Relaxed structures from a DFT study of an O vacancy near the interface of Si4O5N2 on Si(001)

They can include metastable forms and reference structures, such as a clean host or a free molecule. Learned potentials proposed many of the starting structures, and made any amorphous part.

A periodic cell (H12N44O107Si308, charge +2), relaxed in HSE06:
471
Lattice="11.5491 11.5491 0 -11.5491 11.5491 0 -0.5436 -0.5228 28.8671" pbc="T T T"
O -0.634 7.305 0.153
O -8.056 11.265 0.275
O 0.379 11.356 0.311
O -0.599 18.746 0.331
O 3.29 11.327 0.352
Si -1.263 11.425 0.498
Si 2.237 3.552 0.595
Si -2.244 3.915 0.579
O 5.2 6.039 0.598
Si -9.647 11.17 0.6
Si -6.439 11.221 0.61
Si -2.245 15.375 0.597
O 5.214 17.552 0.631
Si -6.916 7.509 0.698
Si 4.596 7.536 0.659
Si 4.922 11.256 0.662
Si 2.212 15.069 0.676
Si -6.311 14.846 0.792
Si 9.406 11.554 0.939
Si 5.216 14.84 0.876
Si -2.078 7.482 0.983
Si 2.288 7.563 1.011
Si 2.326 19.03 1.044
Si 1.824 11.333 1.137
Si -2.086 18.946 1.071
Si -1.997 13.329 1.83
O -5.945 8.051 1.884
O 5.557 8.082 1.855
Si -9.813 13.2 1.93
Si 1.807 5.496 2.01
Si -2.004 9.595 1.967
Si -6.072 16.782 2.04
Si 9.41 9.491 2.125
Si -6.048 13.009 2.1
Si 9.382 13.548 2.073
Si 5.483 16.779 2.094
Si 1.803 17.006 2.068
Si -2.165 5.569 2.237
Si 5.446 13.009 2.181
Si 1.753 20.983 2.17
Si -5.974 9.648 2.305
Si 5.48 9.659 2.324
Si 1.815 13.352 2.253
Si -2.214 17.024 2.287
Si 1.796 9.393 2.374
Si -3.979 13.272 3.273
Si -0.16 1.815 3.373
Si -0.131 5.558 3.416
Si -3.918 9.65 3.423
Si 7.44 13.329 3.445
Si -0.213 13.402 3.429
Si -0.157 17.089 3.44
Si 3.642 5.541 3.495
Si -4.15 5.612 3.452
Si -0.223 9.447 3.517
Si 7.494 9.634 3.527
Si -7.963 13.189 3.462
Si -4.195 17.139 3.466
Si 3.645 17.092 3.539
Si -0.189 21.038 3.478
Si -7.936 9.584 3.615
Si 3.658 13.272 3.664
Si 3.641 9.548 3.761
Si -4.051 7.616 4.729
Si -0.162 3.684 4.824
Si -0.203 7.49 4.815
Si 7.453 7.575 4.776
Si -0.198 11.438 4.792
Si 11.355 11.447 4.784
Si -3.974 11.489 4.83
Si -7.907 15.156 4.819
Si -4.076 15.178 4.758
Si 7.448 15.257 4.839
Si -0.203 19.057 4.782
Si 3.656 19.095 4.821
Si 3.676 7.489 4.88
Si 7.543 11.49 4.909
Si -0.193 15.243 4.88
Si -7.942 11.434 4.975
Si 3.681 15.229 4.952
Si 3.616 11.435 5.069
Si -2.144 7.524 6.148
Si -2.144 19.085 6.137
Si -2.123 3.685 6.164
Si 1.74 3.667 6.213
Si 1.719 7.525 6.193
Si 5.591 7.536 6.224
Si -5.95 7.578 6.157
Si -9.88 11.432 6.237
Si -5.931 11.421 6.181
Si -2.082 11.441 6.201
Si 9.476 11.438 6.213
Si -5.971 15.173 6.173
Si -2.156 15.241 6.178
Si 1.72 19.094 6.17
Si 1.646 11.431 6.269
Si 5.61 11.42 6.275
Si 1.723 15.23 6.256
Si 5.596 15.244 6.285
Si -2.127 5.619 7.542
Si -5.956 9.491 7.534
Si -2.112 9.475 7.514
Si 1.696 9.467 7.542
Si 9.438 9.472 7.521
Si -5.947 17.13 7.539
Si -2.138 17.177 7.54
Si 1.697 21.026 7.527
Si 1.713 1.775 7.601
Si 1.732 5.612 7.568
Si -5.943 5.666 7.567
Si 5.59 9.467 7.583
Si -5.955 13.295 7.577
Si -2.106 13.335 7.582
Si 1.707 13.326 7.627
Si 5.603 13.319 7.631
Si 9.453 13.339 7.584
Si 1.725 17.188 7.574
Si -4.03 5.635 8.934
Si -0.199 5.625 8.927
Si 3.674 5.619 8.919
Si -7.914 9.5 8.864
Si -4.029 9.492 8.894
Si -0.202 9.483 8.908
Si 3.625 9.492 8.89
Si 7.527 9.484 8.915
Si -7.887 13.296 8.918
Si -4.038 13.299 8.929
Si 3.656 13.304 8.943
Si -4.042 17.166 8.925
Si -0.208 17.186 8.927
Si 3.668 17.2 8.929
Si -0.196 21.036 8.905
Si -0.186 1.776 8.961
Si -0.199 13.327 8.969
Si 7.529 13.305 8.952
Si -0.18 -0.162 10.315
Si -4.037 3.689 10.269
Si -0.177 3.693 10.296
Si -7.906 7.611 10.26
Si -4.025 7.586 10.268
Si -0.178 7.584 10.271
Si 3.645 7.586 10.258
Si 7.514 7.569 10.269
Si -7.902 11.38 10.283
Si -4.038 11.386 10.312
Si -0.183 11.385 10.316
Si 3.647 11.38 10.298
Si 7.519 11.385 10.325
Si -7.878 15.217 10.261
Si -4.04 15.224 10.261
Si -0.181 15.249 10.294
Si 3.67 15.236 10.266
Si -0.183 19.139 10.272
Si -2.119 3.648 11.61
Si 1.765 3.658 11.639
Si -2.094 7.61 11.619
Si -5.973 7.666 11.6
Si 5.572 7.658 11.604
Si -5.958 15.232 11.62
Si -2.123 15.195 11.605
Si 1.761 15.214 11.638
Si 5.592 15.237 11.623
Si -2.101 19.154 11.618
Si 1.737 7.558 11.658
Si -9.793 11.38 11.689
Si -5.993 11.389 11.656
Si -2.105 11.394 11.676
Si 1.752 11.378 11.693
Si 5.56 11.388 11.664
Si 9.451 11.394 11.683
Si 1.734 19.12 11.658
Si -2.068 5.619 12.831
Si -6.012 5.7 12.834
Si 5.534 5.692 12.838
Si -2.074 17.165 12.831
Si 1.753 5.588 12.963
Si -5.99 13.309 13.011
Si -2.11 13.313 13.044
Si 5.565 13.311 13.013
Si 1.752 17.146 12.957
Si -2.108 1.765 13.051
Si 1.744 1.757 13.059
Si -9.755 9.469 13.085
Si -5.937 9.526 13.105
Si -2.105 9.496 13.069
Si 1.797 9.461 13.082
Si 5.612 9.521 13.109
Si 9.441 9.491 13.07
Si 1.743 13.308 13.056
Si -4.034 5.78 14.024
Si -4.038 17.326 14.029
Si -0.215 5.445 14.243
Si -0.217 16.995 14.237
Si 3.696 5.672 14.303
Si 3.695 17.23 14.293
Si -0.185 1.717 14.436
Si -0.158 9.423 14.396
Si -4.07 13.279 14.37
Si -0.188 13.263 14.43
Si 7.482 13.277 14.378
Si -7.878 13.365 14.434
Si 3.673 13.363 14.426
Si -0.162 20.977 14.4
Si -7.838 9.464 14.522
Si 3.711 9.457 14.523
Si -3.995 9.629 14.507
Si 7.553 9.625 14.512
Si -4.217 3.867 15.272
Si -4.224 15.414 15.274
Si -0.12 7.367 15.526
Si -0.122 18.916 15.522
Si -4.014 7.547 15.573
Si 7.528 7.543 15.581
Si 3.607 3.812 15.742
Si 3.611 15.364 15.723
Si -0.267 3.622 15.826
Si -11.734 11.326 15.809
Si -0.185 11.322 15.802
Si -7.815 11.454 15.816
Si 3.738 11.451 15.808
Si -0.267 15.171 15.817
Si -7.803 7.475 15.86
Si 3.742 7.468 15.866
Si -3.924 11.543 16.047
Si 7.626 11.535 16.058
Si -2.483 3.868 16.74
Si -2.484 15.409 16.733
Si -2.06 7.084 16.765
Si -5.927 15.994 16.791
Si 5.62 16 16.773
Si -2.062 18.626 16.759
Si -5.757 6.8 16.936
Si 5.786 6.795 16.946
Si 1.695 6.877 16.921
Si 1.699 18.432 16.91
Si -9.802 11.727 17.028
Si 1.751 11.74 17.009
H -9.822 13.227 17.04
H 1.73 13.24 17.012
Si 1.706 15.925 17.035
Si 1.7 4.371 17.059
Si -5.964 11.52 17.303
Si 5.582 11.507 17.305
N -2.255 5.434 17.409
N -2.266 16.974 17.415
Si -1.866 11.523 17.471
Si 9.689 11.516 17.485
O -3.25 2.76 17.762
O -3.247 14.307 17.761
O 1.402 7.841 18.227
O -6.173 10.125 18.202
O 5.363 10.113 18.207
O 1.397 19.384 18.231
O -5.502 15.502 18.337
O 6.028 15.498 18.316
N -1.78 7.642 18.403
O -2.067 10.245 18.45
N -5.889 12.899 18.427
N 5.658 12.89 18.422
N -1.771 19.178 18.403
O 1.976 3.7 18.542
O -5.245 6.981 18.49
O 6.298 6.973 18.51
O 9.518 10.223 18.453
O -1.31 12.677 18.539
O 1.983 15.267 18.528
O -1.315 1.097 18.578
Si -4.642 14.15 18.596
Si 6.897 14.157 18.588
Si -1.843 6.018 18.941
Si -1.84 17.561 18.932
Si 1.852 11.493 19.343
Si -2.153 8.949 19.41
Si -9.694 11.497 19.37
O -0.406 16.999 19.447
Si -2.129 20.485 19.412
O -0.415 5.456 19.459
Si -7.101 9.955 19.543
O -8.105 8.674 19.554
O 3.428 8.67 19.585
Si 4.436 9.941 19.552
N 3.565 11.443 19.608
N -7.977 11.453 19.606
Si 1.819 8.373 19.686
Si 1.843 19.931 19.674
Si -7 12.878 19.784
Si 4.551 12.86 19.779
Si -4.397 7.076 19.871
N 1.055 13.042 19.935
Si -4.397 18.643 19.876
N 1.052 1.48 19.961
Si 1.923 3.038 20.024
N -3.739 8.681 20.007
N 7.828 8.683 20.003
N 1.197 9.994 20.048
Si -0.671 12.88 20.031
Si 1.951 14.57 19.99
Si -0.669 1.294 20.07
N -3.055 5.936 20.12
N -10.328 9.981 20.092
O -4.127 13.877 20.102
O 7.386 13.903 20.101
N -3.034 17.505 20.143
N -8.068 14.065 20.569
N 3.501 14.068 20.551
O 1.364 7.105 20.677
O -1.168 9.048 20.749
Si 0.524 17.234 20.741
O 1.393 18.641 20.669
Si 0.452 5.708 20.81
O -6.121 9.728 20.805
O 5.44 9.71 20.802
O -3.97 11.261 20.847
O 7.571 11.281 20.757
O -1.144 20.548 20.761
O -1.395 2.455 20.943
H -5.397 6.854 20.919
O -0.925 11.561 20.914
O -1.38 14.062 20.918
O 1.374 15.841 20.948
O 1.327 4.298 20.962
H 6.196 6.857 20.961
Si 7.042 9.781 21.036
O 10.661 11.517 20.968
Si -4.52 9.753 21.069
Si -0.09 10.206 21.173
Si -4.492 12.751 21.232
Si 7.041 12.755 21.208
Si -0.069 21.707 21.22
N -6.168 12.727 21.334
N 5.367 12.694 21.332
Si -2.525 5.645 21.722
Si -2.526 17.241 21.731
N -0.791 5.881 22.025
N -0.72 17.341 22.017
H -8.618 12.031 22.084
H 2.895 12.083 22.084
Si -7.666 13.146 22.061
Si 3.887 13.16 22.058
O -2.902 4.153 22.218
Si -2.315 2.658 22.281
Si -2.281 14.24 22.271
O -2.851 15.765 22.303
O 7.961 13.209 22.451
O -3.548 13.252 22.456
O -3.458 6.677 22.552
O -4.231 9.261 22.597
O 7.389 9.341 22.574
O -3.332 18.312 22.63
O 0.547 10.4 22.667
O -11.026 10.253 22.754
Si -4.32 7.806 23.298
Si 7.319 7.922 23.333
O -5.913 7.43 23.351
O 5.749 7.505 23.4
O -1.455 2.406 23.616
O -7.602 13.578 23.631
O 3.968 13.606 23.631
O -1.365 14.083 23.6
Si -0.441 17.118 23.632
H 1.274 4.745 23.727
Si -0.578 6.171 23.712
H 1.753 16.451 23.755
O -0.722 7.753 24.083
Si -10.623 10.864 24.232
Si 1.022 10.919 24.153
H -4.467 4.385 24.333
N 0.868 5.467 24.304
O -8.326 8.115 24.313
H -4.277 16.142 24.324
O -1.895 5.545 24.445
O 3.311 8.113 24.357
O 2.524 11.52 24.366
O -9.144 11.553 24.398
N 0.987 16.738 24.353
O 0.074 12.149 24.615
O -1.651 17.449 24.556
O -0.101 0.474 24.679
Si -6.836 7.518 24.671
Si 4.8 7.571 24.71
N -3.708 7.747 24.897
Si -7.987 12.595 24.904
Si 3.597 12.618 24.908
N -3.599 19.48 24.936
Si -1.114 1.687 25.008
Si -1.051 13.242 24.96
N 0.919 9.505 25.111
N -4.434 4.961 25.161
N -4.237 16.653 25.194
Si -3.155 6.094 25.301
Si -0.604 8.769 25.343
N 0.854 21.068 25.322
O -6.95 6.029 25.352
O 4.752 6.08 25.377
O -1.72 9.93 25.438
O -6.686 11.759 25.399
O 4.918 11.84 25.441
Si -3.031 17.867 25.371
Si -9.339 8.487 25.539
Si 2.241 8.521 25.532
O -2.325 12.476 25.589
N -6.156 8.601 25.813
O 9.182 12.61 25.837
N 5.451 8.685 25.853
O -0.51 2.83 25.956
Si 1.369 5.57 25.951
Si -4.471 8.836 26.002
N -4.258 10.557 25.964
O -0.589 14.37 26.017
Si 1.387 17.05 26.049
Si 7.122 8.94 26.088
N 7.311 10.654 26.135
O 3.06 13.536 26.127
O -8.441 13.559 26.118
O 1.827 18.577 26.119
Si -5.805 5.162 26.159
O 1.826 7.101 26.187
Si -2.635 11.018 26.23
Si -5.667 16.756 26.173
O 10.005 10.168 26.317
O 2.539 4.531 26.369
O 2.527 16.034 26.505
Si 8.838 11.236 26.601
Si -5.612 11.451 26.596
O -0.638 7.939 26.725
O -8.555 9.277 26.698
O 2.999 9.383 26.658
Si 5.899 11.517 26.7
N -6.358 15.289 26.764
N 5.117 15.25 26.828
Si -0.117 21.112 26.765
N -2.658 6.169 26.926
N 0.022 5.281 27.004
Si -8.072 14.904 26.98
N 0.016 16.822 27.031
N -2.535 17.931 26.979
Si 3.444 14.823 27.065
O -0.368 19.574 27.148
Si -7.04 9.059 27.194
Si 4.485 9.12 27.199
O -5.088 12.85 27.224
Si -0.371 3.641 27.339
O -5.238 6.06 27.395
Si -1.072 6.537 27.416
O 6.454 12.888 27.351
Si -0.391 15.177 27.4
O -5.12 17.624 27.442
O -4.068 8.399 27.518
O 7.49 8.474 27.61
Si -0.961 18.138 27.584
O -2.337 11.029 27.83
Si -3.902 6.818 27.92
N -6.354 10.496 27.852
N 5.095 10.566 27.925
Si -5.43 14.302 27.886
Si 6.091 14.354 27.97
Si -3.837 18.444 27.982
O 0.801 2.878 28.116
O -11.069 10.381 28.071
O 4.414 7.897 28.233
O 0.751 14.388 28.203
O -7.115 7.878 28.276
O 8.868 11.37 28.25
O -1.597 3.523 28.369
O -4.05 14.938 28.429
O -1.612 15.211 28.417
O -4.083 3.49 28.463
H 1.234 7.286 28.521
H 1.342 18.608 28.511
N -8.303 14.581 28.693
N 3.216 14.503 28.767

A periodic cell (H12N44O107Si308, charge +1, net moment 1 μB), relaxed in HSE06:
471
Lattice="11.5491 11.5491 0 -11.5491 11.5491 0 -0.5436 -0.5228 28.8671" pbc="T T T"
O -0.637 7.324 0.151
O -0.619 18.777 0.195
O -8.305 11.31 0.306
O 3.289 11.338 0.341
O -11.218 11.376 0.327
O 0.38 11.384 0.288
Si -1.263 11.469 0.453
Si -2.231 3.852 0.585
O 5.157 6.04 0.609
Si -6.663 11.238 0.592
Si 4.928 11.258 0.64
Si 10.249 11.476 0.597
Si -2.29 15.378 0.616
O 5.154 17.569 0.614
Si 2.197 3.584 0.658
Si -6.974 7.528 0.663
Si 4.572 7.546 0.666
Si 2.208 15.095 0.689
Si -6.368 14.857 0.83
Si 5.204 14.835 0.864
Si -2.079 7.476 0.992
Si 2.272 7.587 1.033
Si -2.067 18.997 1.016
Si 2.275 19.12 1.02
Si -9.752 11.357 1.121
Si 1.825 11.361 1.121
O -5.989 8.082 1.832
O 5.563 8.089 1.836
Si -2.007 13.335 1.836
Si -2.009 9.613 1.933
Si 9.561 13.381 1.894
Si 1.791 5.532 2.045
Si 9.541 9.583 1.989
Si 1.791 17.067 2.042
Si -6.09 13.001 2.105
Si -6.087 16.8 2.055
Si 5.469 16.792 2.064
Si 1.83 1.837 2.229
Si -2.168 5.543 2.224
Si 5.487 13.003 2.159
Si -2.2 17.073 2.25
Si -6.037 9.672 2.273
Si 5.523 9.672 2.299
Si 1.831 13.369 2.258
Si 1.8 9.431 2.376
Si 1.791 20.967 2.366
Si -3.995 13.261 3.261
Si 7.575 13.281 3.302
Si -0.181 1.879 3.45
Si -4.153 5.611 3.427
Si -0.152 5.57 3.439
Si -3.947 9.666 3.371
Si 7.603 9.652 3.408
Si -0.206 13.409 3.426
Si -0.159 17.106 3.434
Si -4.177 17.16 3.445
Si 3.642 5.567 3.521
Si -0.23 9.47 3.502
Si 3.643 17.111 3.523
Si -0.218 21.004 3.53
Si -7.859 13.272 3.624
Si 3.695 13.271 3.649
Si -7.882 9.566 3.725
Si 3.672 9.57 3.74
Si -4.055 7.623 4.699
Si 7.486 7.616 4.726
Si -4.065 15.192 4.739
Si -0.204 7.514 4.81
Si -0.193 11.448 4.789
Si -3.979 11.481 4.818
Si 7.581 11.482 4.838
Si 11.366 11.451 4.796
Si 7.492 15.211 4.755
Si -0.201 19.045 4.821
Si -0.168 3.722 4.883
Si 3.689 7.521 4.881
Si -7.853 15.232 4.917
Si 3.694 15.235 4.928
Si -0.181 15.254 4.869
Si 3.688 19.069 4.876
Si -7.915 11.445 5.044
Si 3.638 11.444 5.063
Si -2.149 7.539 6.135
Si -2.148 19.08 6.145
Si -2.137 3.704 6.176
Si 1.75 3.69 6.248
Si 1.725 7.541 6.187
Si -5.914 7.562 6.18
Si 5.628 7.56 6.197
Si -5.902 11.423 6.219
Si -2.082 11.443 6.191
Si 5.654 11.424 6.232
Si 9.479 11.442 6.202
Si -5.913 15.218 6.221
Si -2.146 15.246 6.166
Si 1.74 15.232 6.242
Si 5.638 15.227 6.228
Si 1.73 19.083 6.191
Si -9.88 11.434 6.259
Si 1.661 11.434 6.259
Si -2.132 5.636 7.543
Si -2.109 9.481 7.511
Si 1.706 9.476 7.54
Si 9.446 9.477 7.517
Si -2.135 17.175 7.544
Si 1.709 21.023 7.539
Si 1.723 1.782 7.616
Si -5.906 5.635 7.554
Si 1.745 5.636 7.582
Si -5.935 9.482 7.553
Si 5.614 9.483 7.564
Si -5.929 13.311 7.594
Si -2.101 13.339 7.572
Si 1.719 13.329 7.616
Si 5.623 13.317 7.598
Si 9.454 13.342 7.578
Si -5.907 17.175 7.555
Si 1.742 17.178 7.582
Si -4.018 5.634 8.948
Si -0.196 5.635 8.925
Si 3.697 5.635 8.919
Si -7.901 9.495 8.872
Si -4.013 9.49 8.909
Si -0.195 9.486 8.903
Si 3.646 9.496 8.876
Si 7.54 9.488 8.914
Si -7.871 13.3 8.923
Si -4.017 13.304 8.943
Si 3.677 13.301 8.921
Si 7.535 13.306 8.946
Si -4.019 17.177 8.949
Si -0.198 17.179 8.926
Si 3.696 17.184 8.917
Si -0.19 21.033 8.907
Si -0.185 1.778 8.961
Si -0.19 13.327 8.959
Si -0.172 -0.163 10.313
Si -4.025 3.683 10.271
Si -0.171 3.697 10.292
Si -7.889 7.597 10.255
Si -4.017 7.584 10.28
Si -0.172 7.588 10.272
Si 3.662 7.596 10.258
Si 7.533 7.579 10.281
Si -7.888 11.379 10.285
Si -4.025 11.387 10.321
Si -0.176 11.387 10.312
Si 3.66 11.381 10.285
Si 7.528 11.387 10.321
Si -7.863 15.225 10.258
Si -4.026 15.228 10.274
Si -0.175 15.243 10.293
Si 3.686 15.226 10.257
Si -0.173 19.134 10.273
Si -2.108 3.643 11.61
Si 1.775 3.658 11.632
Si -2.084 7.606 11.625
Si -5.965 7.661 11.606
Si 5.587 7.656 11.608
Si -5.948 15.229 11.624
Si -2.111 15.191 11.616
Si 1.773 15.206 11.63
Si 5.601 15.233 11.621
Si -2.085 19.152 11.627
Si 1.749 7.558 11.653
Si -9.782 11.377 11.686
Si -5.982 11.386 11.663
Si -2.093 11.391 11.682
Si 1.763 11.376 11.684
Si 5.569 11.385 11.659
Si 9.46 11.391 11.683
Si 1.749 19.108 11.652
Si -2.06 5.612 12.834
Si -6.007 5.693 12.836
Si 5.545 5.688 12.84
Si -2.063 17.16 12.841
Si -2.098 1.76 13.05
Si 1.762 5.584 12.959
Si -5.981 13.306 13.016
Si 5.572 13.306 13.007
Si 1.761 17.135 12.956
Si -9.74 9.46 13.078
Si -5.93 9.521 13.112
Si -2.097 9.492 13.074
Si 1.806 9.459 13.076
Si 5.622 9.52 13.107
Si 9.454 9.488 13.073
Si -9.794 13.304 13.055
Si -2.104 13.307 13.054
Si 1.751 13.302 13.052
Si -4.028 5.771 14.024
Si -4.03 17.311 14.037
Si -0.206 5.434 14.242
Si -0.204 16.987 14.244
Si 3.704 5.662 14.301
Si 3.701 17.22 14.297
Si -0.174 1.71 14.431
Si -0.147 9.414 14.395
Si -4.066 13.269 14.383
Si -0.179 13.255 14.431
Si 7.488 13.273 14.37
Si -7.868 13.357 14.435
Si 3.682 13.355 14.421
Si -0.144 20.964 14.394
Si 3.719 9.449 14.519
Si -7.831 9.455 14.529
Si -3.988 9.618 14.512
Si 7.561 9.618 14.51
Si -4.212 3.86 15.272
Si -4.216 15.401 15.294
Si -0.115 7.356 15.523
Si -0.107 18.909 15.529
Si -4.011 7.535 15.576
Si -4.018 19.083 15.579
Si 3.615 3.802 15.743
Si 3.617 15.35 15.724
Si -0.259 3.611 15.827
Si -11.72 11.314 15.796
Si -0.179 11.312 15.8
Si -7.805 11.447 15.821
Si 3.747 11.443 15.802
Si -0.262 15.158 15.824
Si -7.803 7.463 15.867
Si 3.746 7.458 15.86
Si 7.628 11.533 16.044
Si -3.93 11.528 16.058
Si -2.477 3.858 16.738
Si -2.056 7.07 16.762
Si -2.476 15.403 16.754
Si -5.923 15.975 16.807
Si 5.625 15.987 16.777
Si -2.056 18.623 16.751
Si -5.756 6.787 16.937
Si 5.786 6.78 16.939
Si 1.701 6.861 16.914
Si 1.705 18.401 16.927
Si -9.793 11.73 17.02
Si 1.759 11.733 17.001
H -9.816 13.229 17.027
H 1.738 13.232 17.009
Si 1.712 15.904 17.037
Si 1.709 4.357 17.06
Si -5.968 11.492 17.331
Si 5.588 11.499 17.303
N -2.249 5.422 17.411
N -2.245 16.974 17.416
Si -1.867 11.51 17.464
Si 9.691 11.52 17.451
O -3.252 2.754 17.758
O -3.238 14.311 17.801
O 1.402 7.822 18.22
O -6.209 10.092 18.219
O 5.366 10.104 18.202
O 6.031 15.485 18.322
O 1.409 19.3 18.278
N -1.781 7.632 18.399
O -2.074 10.237 18.45
O 9.493 10.242 18.435
N 5.662 12.878 18.424
O -5.509 15.473 18.357
N -1.772 19.191 18.388
O -1.297 1.13 18.505
O 1.994 3.693 18.547
O -5.248 6.965 18.493
O 6.285 6.967 18.503
O -1.308 12.666 18.534
N -5.873 12.865 18.469
O 1.988 15.253 18.533
Si -4.635 14.133 18.629
Si 6.902 14.143 18.59
Si -1.841 6.009 18.943
Si -1.828 17.576 18.934
Si 1.861 11.48 19.332
Si -2.162 8.936 19.402
Si -9.696 11.481 19.357
Si -2.154 20.497 19.39
O -0.413 5.45 19.464
Si 4.438 9.931 19.546
O -0.412 17.006 19.476
O -8.137 8.642 19.625
O 3.428 8.66 19.571
Si -7.127 9.919 19.571
N -7.983 11.43 19.636
N 3.571 11.434 19.609
Si 1.822 8.359 19.675
Si 1.804 19.882 19.722
Si -6.996 12.849 19.818
Si 4.559 12.849 19.785
N 1.051 1.472 19.947
Si -4.401 7.059 19.873
N 1.061 13.023 19.93
Si -4.404 18.644 19.864
Si -0.678 1.317 20.011
Si 1.928 3.025 20.026
N -3.745 8.667 20.005
N 7.807 8.689 19.985
N -10.362 9.963 20.04
N 1.194 9.981 20.024
Si -0.659 12.862 20.018
Si 1.955 14.557 19.994
N -3.053 5.93 20.123
O -4.112 13.855 20.142
O 7.403 13.875 20.096
N -3.039 17.522 20.123
N -8.065 14.046 20.584
N 3.503 14.052 20.554
O 1.369 7.097 20.674
O -1.173 9.035 20.738
O 1.302 18.618 20.745
O -1.177 20.557 20.741
Si 0.455 5.701 20.816
O -6.127 9.706 20.82
O 5.427 9.704 20.805
O -3.977 11.238 20.848
O 7.569 11.257 20.803
O 10.588 11.52 20.846
Si 0.46 17.173 20.829
O -1.388 2.477 20.901
H -5.397 6.837 20.924
H 6.184 6.859 20.946
O -0.927 11.55 20.906
O -1.358 14.054 20.919
O 1.329 4.288 20.962
O 1.365 15.798 20.965
Si -4.526 9.73 21.074
Si 7.028 9.758 21.052
Si -0.091 10.19 21.147
Si -0.111 21.739 21.143
Si 7.059 12.744 21.224
Si -4.483 12.718 21.264
N 5.381 12.699 21.339
N -6.16 12.723 21.379
Si -2.52 5.651 21.727
Si -2.57 17.197 21.714
N -0.789 5.891 22.028
H -8.605 12.012 22.099
H 2.925 12.057 22.087
Si -7.675 13.143 22.086
Si 3.897 13.153 22.063
N -0.815 17.044 22.07
O -2.889 4.157 22.216
Si -2.337 14.288 22.186
O -3.071 15.718 22.183
Si -2.282 2.667 22.264
O 7.998 13.213 22.447
O -3.463 13.176 22.477
O -3.44 6.692 22.558
O -4.227 9.261 22.604
O 7.347 9.274 22.58
O -11.036 10.41 22.629
O 0.557 10.369 22.635
O -3.389 18.256 22.609
O -5.897 7.407 23.345
Si -4.316 7.808 23.312
Si 7.252 7.844 23.324
O 5.67 7.453 23.384
O -1.383 2.431 23.576
O -7.657 13.601 23.647
O 3.951 13.615 23.629
O -1.349 14.458 23.597
Si -0.587 6.196 23.716
H 1.579 16.049 23.741
Si -0.699 16.389 23.652
H 1.202 4.707 23.752
O -0.73 7.782 24.074
Si -10.609 10.875 24.143
Si 0.973 10.95 24.109
O -8.31 8.062 24.239
N 0.858 5.485 24.298
O 3.243 8.131 24.336
H -4.498 16.034 24.306
H -4.462 4.386 24.352
O -9.119 11.5 24.4
O 2.45 11.577 24.37
O -0.023 12.232 24.381
N 0.82 16.321 24.354
O -1.905 5.578 24.453
O -1.84 17.052 24.53
O -0.034 0.501 24.653
Si -6.839 7.5 24.654
Si 4.72 7.546 24.696
N -3.732 7.768 24.92
Si -8.027 12.602 24.918
Si 3.569 12.633 24.912
Si -1.091 13.301 24.907
N -3.677 19.347 24.924
Si -1.089 1.677 24.972
N 0.803 20.929 24.989
N 0.862 9.567 25.117
N -4.434 4.968 25.176
N -4.416 16.553 25.168
Si -3.168 6.112 25.318
Si -0.652 8.802 25.338
Si -3.139 17.684 25.327
O -6.942 6.026 25.362
O 4.627 6.061 25.378
O -1.771 9.97 25.41
O -6.696 11.81 25.391
O 4.872 11.826 25.427
O -2.395 12.509 25.424
Si 2.129 19.941 25.393
Si 2.186 8.555 25.519
Si -0.749 20.322 25.454
O 9.829 10.024 25.745
O 9.168 12.549 25.677
N -6.207 8.623 25.795
N 5.392 8.643 25.836
O 1.664 18.462 25.84
Si 1.291 16.916 25.933
O -0.524 2.8 25.977
Si 1.34 5.585 25.952
Si -4.525 8.848 26.027
N -4.314 10.578 26.015
Si 7.071 8.877 26.052
N 7.252 10.599 26.056
O -8.523 13.543 26.134
O 3.037 13.554 26.127
O -0.611 14.288 26.055
Si -5.808 5.157 26.176
O 1.769 7.129 26.17
Si -2.686 11.073 26.186
Si -5.797 16.729 26.179
O 2.481 4.522 26.391
Si 8.844 11.129 26.386
O 2.512 16.051 26.51
O -8.696 9.171 26.602
O 2.959 9.402 26.641
Si -5.694 11.459 26.633
O -0.684 7.966 26.715
Si 5.887 11.486 26.668
N 5.113 15.241 26.827
N -6.447 15.258 26.793
O -0.557 19.469 26.83
N -2.679 6.196 26.938
N -2.646 17.761 26.938
N -0.005 5.289 26.995
Si -8.15 14.881 27.012
N -0.036 16.747 26.994
Si -7.177 9.054 27.134
Si 3.432 14.842 27.065
Si 4.444 9.112 27.183
Si -0.396 3.644 27.345
O -5.152 12.836 27.294
O 6.44 12.863 27.311
O -5.25 6.054 27.418
Si -1.091 6.552 27.416
Si -0.421 15.131 27.429
O -5.217 17.602 27.428
O -4.124 8.409 27.542
Si -1.056 18.056 27.456
O 7.472 8.412 27.559
N -6.561 10.517 27.824
O -2.306 11.154 27.768
Si -3.924 6.828 27.941
N 5.074 10.549 27.896
Si -5.495 14.305 27.928
O 9.067 11.189 27.989
Si 6.081 14.316 27.962
Si -3.894 18.381 27.954
O 0.726 2.881 28.203
O -7.194 7.873 28.218
O 4.35 7.895 28.222
O 0.726 14.362 28.233
O -1.66 3.603 28.317
O -1.665 15.143 28.404
O -4.105 3.428 28.507
H 1.224 7.283 28.535
O -4.112 14.943 28.463
H 1.248 18.79 28.504
N -8.362 14.576 28.726
N 3.2 14.513 28.764
